Relaxed structures: Mo0.75W0.25S2 on PtSeS

In the stack, the two sheets are strained by up to about 3% to share a cell.

The stack (Mo12Pt13S45Se13W4), relaxed in r2SCAN+rVV10:
87
Lattice="12.8519 0 0 -6.4259 11.1301 0 0 0 23.0644" pbc="T T F"
Se 1.978 0.57 6.977
Se 11.369 1.427 6.977
Se 7.908 2.285 6.976
Se 4.45 3.139 6.976
Se 0.99 3.996 6.977
Se -2.472 4.852 6.976
Se 6.92 5.707 6.975
Se 3.461 6.564 6.976
Se 0.001 7.42 6.977
Se -3.46 8.275 6.977
Se 5.931 9.131 6.977
Se 2.471 9.989 6.977
Se -0.989 10.845 6.977
Pt 0 -0.001 8.356
Pt 9.392 0.857 8.356
Pt 5.933 1.712 8.357
Pt 2.474 2.567 8.355
Pt -0.988 3.426 8.355
Pt 8.402 4.283 8.356
Pt 4.943 5.136 8.356
Pt 1.484 5.995 8.357
Pt -1.976 6.849 8.357
Pt 7.413 7.705 8.355
Pt 3.953 8.562 8.356
Pt 0.493 9.417 8.358
Pt -2.966 10.272 8.357
S 7.412 0.287 9.6
S 3.957 1.136 9.597
S 0.497 1.997 9.589
S 9.885 2.86 9.595
S 6.427 3.711 9.602
S 2.971 4.565 9.598
S -0.489 5.426 9.597
S 8.897 6.279 9.601
S 5.435 7.133 9.6
S 1.977 7.992 9.601
S -1.482 8.845 9.602
S -4.946 9.697 9.595
S 4.443 10.561 9.594
S 0.305 2.027 12.973
S 3.522 2.031 12.964
S 6.732 2.025 12.957
S 9.951 2.02 12.967
S -1.301 4.8 12.964
S 1.912 4.81 12.962
S 5.128 4.805 12.957
S 8.343 4.806 12.957
S -2.906 7.593 12.957
S 0.31 7.591 12.957
S 3.52 7.591 12.957
S 6.742 7.593 12.959
S -4.506 10.375 12.967
S -1.295 10.376 12.958
S 1.919 10.366 12.959
S 5.136 10.372 12.968
Mo 0.306 0.167 14.512
Mo 3.53 0.169 14.508
Mo 6.732 0.167 14.505
Mo 9.955 0.164 14.509
W -1.299 2.951 14.51
Mo 1.915 2.961 14.51
W 5.129 2.953 14.504
Mo 8.342 2.958 14.505
Mo -2.909 5.732 14.505
Mo 0.313 5.732 14.506
Mo 3.518 5.733 14.505
Mo 6.741 5.732 14.504
W -4.509 8.518 14.505
Mo -1.297 8.525 14.504
W 1.916 8.516 14.504
Mo 5.13 8.523 14.507
S 6.733 2.027 16.05
S 5.13 4.804 16.049
S -2.906 7.592 16.05
S 0.311 7.592 16.049
S 6.738 7.591 16.05
S 1.916 10.368 16.05
S 0.307 2.027 16.054
S 3.525 2.027 16.051
S 9.95 2.026 16.052
S -1.297 4.804 16.051
S 1.918 4.81 16.052
S 8.343 4.809 16.051
S 3.52 7.592 16.05
S -4.508 10.368 16.052
S -1.295 10.374 16.051
S 5.131 10.373 16.054
